Relaxed structures: amorphous Sb28Ge12Se60

A learned potential made each cell by melting and quenching, and DFT then relaxed it at 0 K.

A cell of the glass, with its volume free (12 Ge, 28 Sb and 60 Se atoms), relaxed in r2SCAN+rVV10:
100
Lattice="14.5042 0 0 0 14.5042 0 0 0 14.5042" pbc="T T T"
Se 14.425 1.843 0.102
Se 4.916 11.258 0.273
Se 8.269 13.382 0.28
Sb 5.128 4.657 0.37
Se 2.07 8.664 0.618
Sb 1.259 11.118 0.697
Ge 5.692 9.102 0.918
Ge 10.257 12.125 1.231
Se 8.005 9.665 1.367
Se 13.291 10.85 1.359
Ge 6.922 11.838 1.443
Se 6.131 2.38 1.648
Se 14.073 5.411 1.765
Se 3.561 14.381 1.784
Se 11.539 14.189 1.899
Se 7.619 6.095 1.973
Se 9.848 3.022 2.321
Sb 13.605 2.857 2.38
Ge 7.709 3.817 2.745
Se 4.002 5.349 2.754
Ge 11.66 5.827 2.852
Sb 9.411 0.533 3.107
Se 4.838 8.772 3.116
Sb 1.439 13.827 3.246
Se 1.814 11.226 3.251
Se 1.345 2.517 3.564
Ge 5.912 6.718 3.598
Se 12.135 8.201 3.635
Se 6.562 12.24 3.773
Sb 4.516 2.931 3.967
Sb 4.972 14.326 3.951
Se 10.396 11.877 4.147
Se 0.941 7.015 4.557
Sb 9.829 8.896 4.77
Se 12.553 4.691 4.935
Se 6.862 3.668 4.961
Se 10.682 1.156 5.296
Se 2.811 14.033 5.424
Sb 12.956 10.861 5.516
Se 9.272 6.365 5.579
Sb 2.258 9.102 5.593
Sb 0.91 4.252 5.691
Ge 10.72 13.381 5.947
Sb 13.257 7.062 6.131
Sb 6.794 6.664 6.212
Se 3.59 4.071 6.432
Se 6.975 9.287 6.386
Se 11.153 9.527 6.921
Se 12.836 13.038 6.943
Se 0.275 9.666 7.2
Se 3.938 11.45 7.192
Se 8.823 12.732 7.235
Se 3.587 7.582 7.286
Se 7.111 1.612 7.505
Se 0.199 2.216 7.593
Sb 9.17 3.469 7.651
Ge 5.006 9.42 7.73
Se 0.545 5.922 8.059
Se 11.43 5.086 8.336
Ge 8.544 0.143 8.565
Se 3.999 0.972 8.658
Sb 2.532 3.084 8.708
Se 10.479 1.523 8.899
Se 0.889 13.16 9.063
Sb 13.576 4.129 9.235
Sb 2.447 11.093 9.444
Se 9.167 8.214 9.472
Se 7.869 4.683 9.618
Sb 7.967 10.604 9.771
Se 12.853 8.156 9.933
Se 5.439 9.435 10.033
Se 10.802 11.413 10.082
Ge 2.589 14.344 10.191
Se 7.809 13.833 10.715
Sb 12.391 0.359 10.934
Sb 6.568 2.369 11.006
Se 3.847 12.604 11.127
Se 4.669 4.24 11.298
Se 1.544 1.617 11.468
Sb 9.861 4.387 11.549
Se 1.826 6.991 11.492
Sb 7.424 7.519 11.503
Sb 10.87 9.04 11.466
Ge 14.331 8.252 11.753
Sb 10.105 13.26 11.813
Se 0.628 10.458 12.088
Se 7.944 9.995 12.35
Ge 3.516 2.553 12.54
Sb 2.932 9.049 12.711
Se 5.138 0.92 12.866
Se 9.403 6.574 12.927
Se 8.234 2.904 12.958
Se 13.458 13.425 12.987
Sb 13.819 5.095 13.649
Sb 11.992 1.268 13.739
Se 13.1 7.605 13.69
Sb 11.985 11.331 13.691
Se 5.248 7.442 13.778
Se 11.471 4.065 13.968
Se 2.722 3.659 14.481

A cell of the glass, with its volume free (12 Ge, 28 Sb and 60 Se atoms), relaxed in r2SCAN+rVV10:
100
Lattice="14.5374 0 0 0 14.5374 0 0 0 14.5374" pbc="T T T"
Sb 7.859 0.59 0.071
Sb 5.101 7.815 0.258
Se 1.974 8.645 0.361
Se 7.707 8.092 0.478
Se 7.148 3.04 0.561
Se 13.909 1.058 0.799
Sb 0.731 6.4 0.777
Se 4.752 10.26 0.948
Ge 12.42 11.429 0.979
Se 2.554 13.467 1.006
Sb 7.359 10.54 1.276
Sb 4.042 1.054 1.422
Sb 9.467 3.82 1.466
Sb 3.241 5.153 1.56
Se 6.083 13.967 1.645
Se 10.665 10.158 1.994
Se 14.378 11.743 2.193
Se 1.312 3.605 2.382
Ge 0.535 14.231 2.579
Se 10.161 1.668 2.71
Se 14.152 7.684 2.804
Se 3.439 6.937 3.444
Se 6.555 4.887 3.803
Se 11.822 4.725 3.921
Se 3.496 0.801 3.953
Sb 10.628 7.003 4.314
Ge 2.116 2.671 4.38
Se 7.121 8.898 4.367
Se 4.473 11.943 4.371
Se 8.329 12.481 4.51
Sb 10.215 10.628 4.596
Se 6.862 1.414 4.831
Ge 4.634 5.599 4.987
Se 14.451 2.172 5.114
Sb 10.442 2.799 5.059
Sb 14.512 6.592 5.109
Ge 6.511 11.061 5.193
Se 11.943 12.403 5.254
Ge 7.799 3.53 5.378
Sb 14.068 10.849 5.421
Se 1.055 13.025 5.482
Se 3.166 4.037 6.045
Se 12.436 7.966 5.975
Se 1.748 8.39 6.037
Se 9.164 6.219 6.277
Sb 3.225 12.178 6.7
Sb 7.269 8.101 6.845
Se 4.959 6.865 6.943
Sb 7.064 14.441 6.897
Se 3.944 0.139 7.12
Sb 0.492 1.107 7.428
Se 9.661 14.439 7.372
Se 6.14 10.808 7.492
Se 10.189 10.081 7.845
Ge 7.58 3.686 7.867
Se 13.101 13.989 8.034
Se 13.931 10.611 8.137
Ge 0.934 8.875 8.208
Se 9.859 3.642 8.529
Se 13.53 2.983 8.57
Se 6.541 1.713 8.761
Se 0.353 6.694 9.015
Sb 8.508 11.475 9.241
Se 6.591 5.348 9.288
Se 3.022 9.457 9.311
Se 2.735 2.883 9.373
Sb 9.808 7.962 9.395
Ge 12.317 1.151 9.478
Sb 9.648 1.188 9.621
Sb 3.792 0.46 9.749
Se 1.66 13.347 9.676
Ge 2.984 11.567 10.482
Se 5.289 12.142 10.557
Se 8.054 9.329 10.714
Se 11.955 8.838 10.792
Ge 3.937 5.602 10.894
Se 10.084 12.982 10.92
Se 12.263 4.871 10.974
Sb 0.985 2.895 11.306
Sb 7.431 4.009 11.389
Sb 13.932 6.83 11.443
Se 12.96 0.828 11.804
Sb 12.434 12.755 11.946
Se 4.717 8.038 12.114
Se 8.725 6.128 12.267
Sb 2.18 8.621 12.295
Se 1.756 5.247 12.367
Se 6.38 0.515 12.479
Se 5.159 4.303 12.575
Se 2.208 11.167 12.663
Se 2.512 1.386 12.816
Ge 10.823 5.179 12.851
Sb 10.89 9.011 13.194
Sb 5.442 12.725 13.208
Se 7.851 11.806 13.57
Sb 0.704 14.244 13.678
Se 10.844 3.074 13.903
Se 13.226 9.904 13.867
Se 11.7 6.784 14.341
Se 11.329 13.115 14.282

A cell of the glass, with its volume free (12 Ge, 28 Sb and 60 Se atoms), relaxed in r2SCAN+rVV10:
100
Lattice="14.4478 0 0 0 14.4478 0 0 0 14.4478" pbc="T T T"
Se 4.489 5.577 0.12
Se 1.558 13.163 0.144
Se 7.823 0.964 0.309
Sb 2.038 6.826 0.272
Se 12.599 5.984 0.353
Se 8.005 11.505 0.5
Se 14.346 2.623 0.946
Sb 6.922 5.413 1.168
Se 14.4 9.112 1.347
Se 4.836 14.107 1.443
Se 4.297 10.236 1.724
Se 10.448 9.047 1.853
Sb 12.502 11.217 1.918
Sb 7.329 13.531 2.052
Ge 11.543 6.908 2.205
Se 1.208 5.408 2.269
Sb 3.441 4.054 2.354
Se 6.649 7.519 2.615
Se 13.783 13.828 2.581
Se 6.592 3.351 2.822
Se 9.82 5.325 2.77
Sb 3.421 12.448 2.776
Se 10.261 12.716 2.781
Se 11.023 2.209 2.992
Ge 11.668 14.437 3.461
Ge 14.24 8.82 3.655
Ge 8.501 6.929 3.999
Se 7.738 10.485 4.037
Se 2.509 1.935 4.119
Se 12.779 6.97 4.225
Se 4.049 5.699 4.387
Sb 9.961 9.146 4.514
Se 13.163 10.767 4.492
Se 1.953 8.519 4.585
Se 8.036 1.061 4.947
Ge 5.98 4.428 4.859
Se 4.909 13.066 4.919
Sb 10.205 2.316 5.491
Se 13.775 3.574 5.522
Sb 0.406 1.15 5.581
Se 11.624 0.058 5.915
Se 7.783 5.58 5.861
Sb 2.679 3.55 6.228
Ge 10.518 12.101 6.264
Ge 7.294 10.512 6.36
Se 5.263 3.038 6.665
Ge 1.382 9.344 6.74
Se 5.059 9.735 6.679
Se 1.619 11.711 6.769
Ge 4.009 11.909 6.793
Sb 6.602 0.23 7.059
Se 13.683 8.499 7.345
Se 8.626 8.76 7.292
Se 8.15 12.431 7.567
Se 1.827 1.458 7.687
Ge 13.373 4.027 7.842
Se 11.544 5.461 8.108
Se 12.027 11.865 8.118
Sb 6.515 7.482 8.465
Se 2.647 8.282 8.452
Se 4.558 13.136 8.704
Se 0.94 4.877 8.825
Se 8.042 1.361 8.933
Se 12.637 2.069 8.988
Ge 0.513 7.244 8.952
Se 8.226 5.86 9.573
Sb 10.697 3.597 9.925
Sb 6.251 4.101 9.878
Sb 10.31 9.905 9.857
Sb 10.892 13.653 9.909
Se 4.435 5.967 10.313
Se 4.418 1.566 10.411
Se 6.705 9.236 10.398
Sb 4.018 10.897 10.519
Se 1.733 12.276 10.86
Se 14.027 7.554 11.044
Sb 13.173 10.154 11.031
Sb 6.88 0.934 11.338
Se 9.331 11.852 11.256
Sb 10.656 7.55 11.547
Se 9.904 1.156 11.679
Se 12.677 13.041 11.777
Se 0.735 1.503 11.903
Se 12.18 4.318 11.929
Sb 5.555 7.511 12.092
Se 7.198 3.406 12.179
Sb 3.073 0.244 12.357
Se 3.383 8.919 12.447
Se 5.34 12.246 12.379
Se 1.303 5.267 12.74
Se 11.886 9.261 13.126
Sb 0.987 11.1 13.069
Se 8.999 6.7 13.349
Ge 1.416 3.067 13.607
Sb 10.878 12.266 13.597
Sb 10.538 4.618 13.922
Sb 5.83 10.32 14.064
Sb 10.351 0.693 14.174
Se 3.522 2.23 14.215
Sb 13.876 0.287 14.375

A cell of the glass, with its volume free (12 Ge, 28 Sb and 60 Se atoms), relaxed in r2SCAN+rVV10:
100
Lattice="14.4214 0 0 0 14.4214 0 0 0 14.4214" pbc="T T T"
Se 0.983 1.077 0.088
Se 14.173 6.132 0.208
Sb 13.378 2.723 0.712
Se 10.392 4.421 0.746
Se 11.15 11.972 0.846
Sb 13.775 12.102 0.831
Se 4.466 1.078 1.131
Ge 2.583 2.497 1.118
Se 4.605 9.562 1.359
Se 14.089 9.556 1.399
Se 11.63 1.017 1.542
Se 6.683 4.279 1.531
Sb 2.028 5.866 1.538
Se 8.22 7.728 1.517
Se 7.942 0.444 1.555
Sb 3.034 11.633 1.593
Sb 11.438 9.026 1.744
Ge 6.345 2.102 2.265
Se 8.181 11.15 2.59
Sb 8.824 5.253 2.786
Se 1.572 3.659 2.946
Se 11.939 6.593 2.912
Ge 5.938 10.609 3.07
Se 4.718 12.617 3.349
Se 13.531 12.843 3.391
Ge 14.28 0.85 3.623
Se 9.896 2.842 4.023
Se 4.572 5.8 4.087
Se 5.552 1.867 4.514
Se 2.123 8.792 4.503
Se 12.31 10.027 4.627
Se 2.007 0.268 4.811
Sb 8.341 0.126 4.925
Ge 11.95 7.725 4.973
Se 6.043 9.161 4.961
Sb 1.39 12.195 4.965
Se 10.512 13.136 5.01
Sb 8.953 11.094 5.136
Ge 5.446 4.066 5.463
Sb 12.729 4.055 5.642
Sb 2.527 6.413 5.623
Se 12.793 1.203 5.674
Se 9.747 7.506 5.865
Se 7.505 5.133 5.99
Ge 3.895 9.462 5.957
Se 6.949 12.573 5.962
Ge 9.176 3.404 6.187
Se 13.462 6.712 6.431
Se 3.673 11.691 6.802
Sb 13.733 9.814 6.982
Se 14.322 12.351 7.122
Se 0.366 3.827 7.228
Se 8.408 1.416 7.253
Se 4.104 3.707 7.364
Sb 0.262 1.279 7.525
Se 3.775 7.709 7.54
Se 10.964 4.115 7.552
Ge 10.019 8.565 7.964
Sb 5.209 0.101 8.087
Se 11.519 10.327 8.319
Se 7.879 9.55 8.408
Sb 6.018 2.704 9.046
Se 12.666 0.776 9.212
Se 9.406 12.916 9.225
Sb 1.036 6.687 9.295
Sb 2.673 11.571 9.392
Se 0.501 9.193 9.584
Se 6.1 6.426 9.712
Se 9.98 6.922 9.748
Se 4.79 10.07 9.751
Sb 6.851 12.925 9.92
Se 3.517 13.974 10.033
Ge 7.857 7.925 10.127
Sb 9.649 0.8 10.318
Se 1.453 2.441 10.504
Se 13.364 5.661 10.498
Se 4.588 3.352 11.178
Se 7.247 0.674 11.374
Sb 13.995 0.877 11.399
Ge 6.244 4.977 11.608
Se 2.374 6.612 11.581
Se 8.37 3.904 11.72
Sb 13.087 8.689 11.662
Se 13.178 11.348 12.019
Sb 0.63 4.449 12.111
Se 7.809 9.143 12.209
Sb 4.779 9.764 12.355
Se 2.326 11.051 12.429
Se 10.966 14.259 12.477
Se 12.59 2.903 12.581
Sb 10.694 11.627 12.683
Sb 10.005 5.659 12.828
Se 5.95 11.995 13.141
Se 5.749 6.305 13.501
Sb 0.955 8.208 13.488
Sb 3.631 13.073 13.521
Ge 7.945 7.174 13.693
Se 11.228 8.338 13.675
Se 3.231 4.347 14.222
Sb 9.662 1.733 14.39

A cell of the glass, with its volume free (12 Ge, 28 Sb and 60 Se atoms), relaxed in r2SCAN+rVV10:
100
Lattice="14.602 0 0 0 14.602 0 0 0 14.602" pbc="T T T"
Se 3.669 12.016 0.148
Se 12.584 12.63 0.203
Se 12.787 1.786 0.331
Se 6.231 5.945 0.587
Se 9.944 6.094 0.615
Sb 1.349 8.59 0.928
Sb 14.347 14.334 1.114
Se 5.039 0.809 1.364
Se 2.692 5.155 1.376
Se 1.007 11.063 1.646
Se 3.895 8.906 1.852
Ge 4.433 6.657 2.011
Sb 10.467 9.43 2.032
Se 8.386 2.883 2.121
Se 7.91 8.925 2.341
Sb 8.092 6.265 2.409
Sb 7.344 0.493 2.59
Se 0.783 2.442 2.927
Se 13.791 5.737 3.016
Ge 1.341 4.722 3.278
Se 10.198 11.746 3.294
Se 2.343 13.618 3.362
Se 13.01 14.471 3.444
Se 6.223 12.053 3.454
Sb 13.934 10.641 3.59
Sb 12.412 3.329 3.701
Sb 2.902 1.418 4.142
Se 5.347 6.085 4.125
Se 10.621 5.153 4.27
Sb 8.618 3.49 4.672
Se 6.33 1.295 4.848
Se 10.245 1.393 4.756
Se 0.99 9.007 4.808
Sb 8.177 10.86 4.793
Sb 0.181 13.175 4.829
Se 11.743 8.377 5.349
Se 2.068 4.758 5.537
Sb 14.023 7.074 5.62
Sb 5.629 13.446 5.574
Sb 3.528 7.033 5.736
Se 5.371 9.519 6.03
Se 13.335 2.952 6.159
Sb 11.09 12.894 6.285
Se 8.533 7.091 6.424
Se 1.75 1.305 6.519
Se 7.968 12.815 6.623
Ge 11.249 2.085 6.804
Se 2.643 11.844 6.831
Se 13.158 11.574 7.245
Ge 6.523 7.869 7.307
Ge 12.15 9.455 7.461
Se 5.034 5.988 7.618
Se 9.843 3.682 7.814
Sb 11.847 5.706 7.816
Ge 2.479 14.018 7.762
Se 11.293 0.131 8.258
Sb 4.684 10.876 8.324
Se 13.763 7.963 8.371
Se 4.627 0.06 8.635
Se 10.181 9.668 8.705
Sb 4.048 2.598 8.756
Sb 9.551 7.159 8.911
Sb 8.73 0.878 9.106
Se 3.074 8.997 9.104
Se 6.881 8.976 9.402
Se 0.735 14.082 9.376
Se 1.676 6.034 9.793
Se 12.718 4.476 9.936
Se 6.357 3.002 9.98
Sb 1.007 11.565 9.974
Sb 4.861 7.684 10.53
Se 8.38 13.269 10.478
Se 2.497 2.276 10.824
Se 3.389 12.19 10.953
Sb 10.241 2.162 11.249
Sb 14.008 6.358 11.151
Se 12.692 10.462 11.416
Ge 2.221 4.52 11.529
Se 7.837 5.398 11.67
Se 10.743 7.319 11.879
Se 11.601 14.55 11.892
Se 5.218 0.164 12.232
Sb 13.757 1.597 12.388
Ge 7.535 14.293 12.41
Sb 6.073 3.678 12.539
Se 5.572 9.297 12.579
Se 4.032 5.421 12.734
Ge 3.688 10.656 12.76
Sb 0.009 11.57 12.761
Se 1.751 9.202 12.914
Se 0.37 4.696 13.006
Se 0.928 14.56 12.985
Se 8.537 1.748 13.137
Ge 11.797 9.095 13.131
Sb 8.562 7.302 13.369
Se 10.009 10.268 14.204
Se 7.5 12.831 14.298
Ge 5.279 13.698 14.351
Ge 10.995 14.506 14.438
Se 13.251 8.011 14.559

A cell of the glass, with its volume free (12 Ge, 28 Sb and 60 Se atoms), relaxed in r2SCAN+rVV10:
100
Lattice="14.4704 0 0 0 14.4704 0 0 0 14.4704" pbc="T T T"
Sb 9.271 3.338 0.079
Ge 8.418 7.585 0.081
Se 2.956 10.423 0.223
Sb 6.899 14.321 0.23
Sb 10.678 14.327 0.411
Se 1.262 7.424 0.542
Ge 0.936 5.073 1.007
Se 6.404 8.477 0.963
Ge 0.826 11.662 1.034
Sb 4.546 6.486 1.263
Se 6.71 2.149 1.421
Se 9.908 6.436 1.442
Sb 13.047 8.669 1.376
Se 11.009 2.102 1.64
Se 4.597 13.425 1.658
Sb 3.48 1.567 1.83
Se 8.67 13.258 1.815
Se 2.771 4.389 2.293
Se 13.53 4.65 2.344
Se 0.964 1.02 2.51
Se 6.475 5.15 2.548
Se 11.05 10.187 2.566
Se 0.202 9.495 3.298
Se 3.96 7.605 3.533
Sb 9.552 8.146 3.59
Se 12.783 13.139 3.624
Ge 6.524 7.635 3.685
Sb 8.203 2.376 3.756
Sb 0.969 13.28 3.895
Sb 4.137 10.573 4.029
Se 6.758 10.497 4.15
Se 4.119 1.852 4.331
Sb 0.571 3.855 4.335
Se 11.182 6.466 4.528
Sb 12.718 10.673 4.573
Sb 6.829 14.408 4.568
Sb 5.869 3.814 4.753
Se 0.852 6.334 5.293
Se 3.78 12.991 5.271
Se 12.822 3.464 5.829
Se 8.916 13.36 5.908
Se 9.721 9.594 6.12
Se 6.666 7.018 6.184
Se 0.775 14.4 6.305
Se 9.723 2.59 6.413
Sb 12.695 0.177 6.532
Se 3.972 9.52 6.45
Ge 2.939 5.81 6.647
Ge 11.448 7.796 6.601
Sb 7.05 9.528 6.626
Se 0.682 10.446 6.796
Se 6.144 0.987 6.923
Ge 8.478 0.765 7.273
Sb 2.914 11.76 7.402
Se 1.689 3.634 7.487
Sb 13.859 5.124 7.545
Sb 8.469 4.695 7.588
Se 11.88 12.299 7.683
Se 10.59 6.043 8.156
Ge 13.776 11.165 8.596
Se 1.927 6.993 8.723
Se 13.383 1.229 8.874
Se 4.966 4.66 9.006
Se 6.047 12.291 9.052
Sb 8.731 12.261 9.246
Se 5.888 8.181 9.361
Se 9.039 0.368 9.518
Se 13.151 9.041 9.497
Sb 2.572 4.089 9.912
Se 2.993 1.434 9.967
Sb 6.053 2.496 9.96
Se 8.399 3.78 10.044
Ge 3.628 7.883 10.085
Se 13.552 4.6 10.299
Ge 5.441 10.368 10.292
Se 9.339 9.03 10.399
Se 3.058 10.202 10.377
Se 0.337 12.398 10.351
Sb 12.636 13.842 10.509
Sb 11.875 2.76 10.953
Sb 10.315 6.094 11.538
Sb 11.706 9.852 11.487
Se 8.978 12.472 11.852
Se 3.648 6.722 12.16
Ge 8.336 10.227 12.225
Se 4.624 13.414 12.219
Se 13.286 1.079 12.41
Sb 1.027 6.76 12.45
Sb 3.464 1.293 12.498
Se 5.617 2.828 12.503
Se 6.014 10.091 12.583
Se 7.917 6.284 12.667
Se 12.052 7.626 12.762
Se 9.163 1.098 13.095
Se 11.424 4.293 13.199
Se 0.807 4.276 13.255
Se 1.263 13.552 13.821
Se 13.565 10.519 14.121
Ge 3.389 12.641 14.105
Se 9.43 9.76 14.229
